Relaxed crystal structures

CaMg7O8 (Fm-3m), relaxed in r2SCAN:
{"group": "Fm-3m", "cell": {"a": 8.588}, "sites": [["Ca", "4a", 0, 0, 0], ["Mg", "4b", 0.5, 0.5, 0.5], ["Mg", "24d", 0, 0.25, 0.25], ["O", "8c", 0.25, 0.25, 0.25], ["O", "24e", 0.2593, 0, 0]]}

Li2CaMgAl2N4 (P-1), relaxed in r2SCAN:
{"group": "P-1", "cell": {"a": 5.634, "b": 6.647, "c": 5.743, "alpha": 88.82, "beta": 90.24, "gamma": 92.72}, "sites": [["Ca", "2i", 0.0296, 0.1334, 0.2372], ["Mg", "2i", 0.0734, 0.3476, 0.7368], ["Al", "2i", 0.6308, 0.1491, 0.5682], ["Al", "2i", 0.6377, 0.3682, 0.0624], ["Li", "2i", 0.6395, 0.5908, 0.6093], ["Li", "2i", 0.6291, 0.9031, 0.0911], ["N", "2i", 0.2912, 0.1073, 0.5683], ["N", "2i", 0.2967, 0.3669, 0.0465], ["N", "2i", 0.7464, 0.3702, 0.3834], ["N", "2i", 0.7571, 0.1626, 0.8801]]}

Li4CaMg2Si2N6 (C2/m), relaxed in r2SCAN:
{"group": "C2/m", "cell": {"a": 5.598, "b": 9.808, "c": 5.502, "beta": 91.97}, "sites": [["Ca", "2a", 0, 0, 0], ["Mg", "4g", 0, 0.3125, 0], ["Si", "4i", 0.3385, 0, 0.6411], ["Li", "8j", 0.3435, 0.326, 0.6247], ["N", "4i", 0.3468, 0, 0.3117], ["N", "8j", 0.2102, 0.1504, 0.752]]}

Li4CaMg2Si2N6 (P-1), relaxed in r2SCAN:
{"group": "P-1", "cell": {"a": 5.639, "b": 5.939, "c": 5.553, "alpha": 94.23, "beta": 90.02, "gamma": 121.06}, "sites": [["Ca", "1a", 0, 0, 0], ["Mg", "2i", 0.7279, 0.3844, 0.9089], ["Si", "2i", 0.3301, 0.35, 0.6358], ["Li", "2i", 0.0784, 0.7099, 0.6077], ["Li", "2i", 0.6161, -0.043, 0.6449], ["N", "2i", 0.3308, 0.3559, 0.3127], ["N", "2i", 0.0647, 0.3755, 0.7653], ["N", "2i", 0.3631, 0.0931, 0.7242]]}

Li4CaMg2Ge2N6 (P-1), relaxed in r2SCAN:
{"group": "P-1", "cell": {"a": 5.807, "b": 6.009, "c": 5.671, "alpha": 93.72, "beta": 91.6, "gamma": 121.7}, "sites": [["Ca", "1a", 0, 0, 0], ["Mg", "2i", 0.7261, 0.3785, 0.9127], ["Ge", "2i", 0.3195, 0.3416, 0.639], ["Li", "2i", 0.0772, 0.7028, 0.6205], ["Li", "2i", 0.6285, 0.9687, 0.6426], ["N", "2i", 0.3213, 0.3479, 0.3008], ["N", "2i", 0.0485, 0.3711, 0.7697], ["N", "2i", 0.3613, 0.0754, 0.7351]]}

Li4CaMg2Si2N6 (P-1), relaxed in HSEsol:
{"group": "P-1", "cell": {"a": 5.596, "b": 5.885, "c": 5.503, "alpha": 94.04, "beta": 90.06, "gamma": 121.12}, "sites": [["Ca", "1a", 0, 0, 0], ["Mg", "2i", 0.7245, 0.3814, 0.9136], ["Si", "2i", 0.3282, 0.3478, 0.6348], ["Li", "2i", 0.0781, 0.7067, 0.61], ["Li", "2i", 0.6217, 0.9629, 0.6441], ["N", "2i", 0.3329, 0.3563, 0.3108], ["N", "2i", 0.0608, 0.372, 0.7641], ["N", "2i", 0.361, 0.09, 0.7252]]}

Li2CaMg4Al2N6 (P-1), relaxed in r2SCAN:
{"group": "P-1", "cell": {"a": 5.773, "b": 6.091, "c": 5.73, "alpha": 94.62, "beta": 89.21, "gamma": 121.99}, "sites": [["Ca", "1a", 0, 0, 0], ["Mg", "2i", 0.7134, 0.3971, 0.929], ["Al", "2i", 0.3191, 0.349, 0.6345], ["Li", "2i", 0.0548, 0.6874, 0.6384], ["Mg", "2i", 0.6565, 0.991, 0.6543], ["N", "2i", 0.3331, 0.3412, 0.2908], ["N", "2i", 0.0228, 0.3487, 0.7685], ["N", "2i", 0.3616, 0.0769, 0.7207]]}

Li2CaMgAl2N4 (P-1), relaxed in r2SCAN:
{"group": "P-1", "cell": {"a": 5.758, "b": 6.722, "c": 5.764, "alpha": 89.3, "beta": 89.48, "gamma": 91.38}, "sites": [["Ca", "2i", 0.0029, 0.1177, 0.2386], ["Li", "2i", 0.0427, 0.3542, 0.8022], ["Al", "2i", 0.63, 0.138, 0.5842], ["Al", "2i", 0.634, 0.3683, 0.0676], ["Mg", "2i", 0.6771, 0.6068, 0.5831], ["Li", "2i", 0.635, 0.8899, 0.0821], ["N", "2i", 0.2915, 0.1066, 0.5641], ["N", "2i", 0.2927, 0.3789, 0.0639], ["N", "2i", 0.7141, 0.3572, 0.388], ["N", "2i", 0.7426, 0.1512, 0.8943]]}

Li2CaMgAl2N4 (P21), relaxed in r2SCAN:
{"group": "P2_1", "cell": {"a": 5.615, "b": 6.635, "c": 5.735, "beta": 89.54}, "sites": [["Ca", "2a", 0.0282, 0.1284, 0.9878], ["Mg", "2a", 0.0609, 0.3513, 0.4997], ["Al", "2a", 0.6307, 0.1438, 0.3266], ["Al", "2a", 0.6288, 0.3623, 0.8107], ["Li", "2a", 0.6411, 0.5906, 0.3415], ["Li", "2a", 0.6372, 0.8973, 0.8474], ["N", "2a", 0.2876, 0.1189, 0.3224], ["N", "2a", 0.287, 0.386, 0.8021], ["N", "2a", 0.7278, 0.3552, 0.1333], ["N", "2a", 0.7618, 0.1465, 0.6335]]}

Li2CaMgAl2N4 (Pc), relaxed in r2SCAN:
{"group": "Pc", "cell": {"a": 5.605, "b": 6.664, "c": 5.706, "beta": 90.04}, "sites": [["Ca", "2a", 0.028, 0.88, 0.241], ["Mg", "2a", 0.9477, 0.6041, 0.7595], ["Al", "2a", 0.6258, 0.8892, 0.5793], ["Al", "2a", 0.3659, 0.6101, 0.4375], ["Li", "2a", 0.6355, 0.3529, 0.5987], ["Li", "2a", 0.3578, 0.1577, 0.4109], ["N", "2a", 0.2902, 0.8638, 0.568], ["N", "2a", 0.7168, 0.6321, 0.4454], ["N", "2a", 0.7383, 0.1133, 0.3981], ["N", "2a", 0.2464, 0.4042, 0.6219]]}
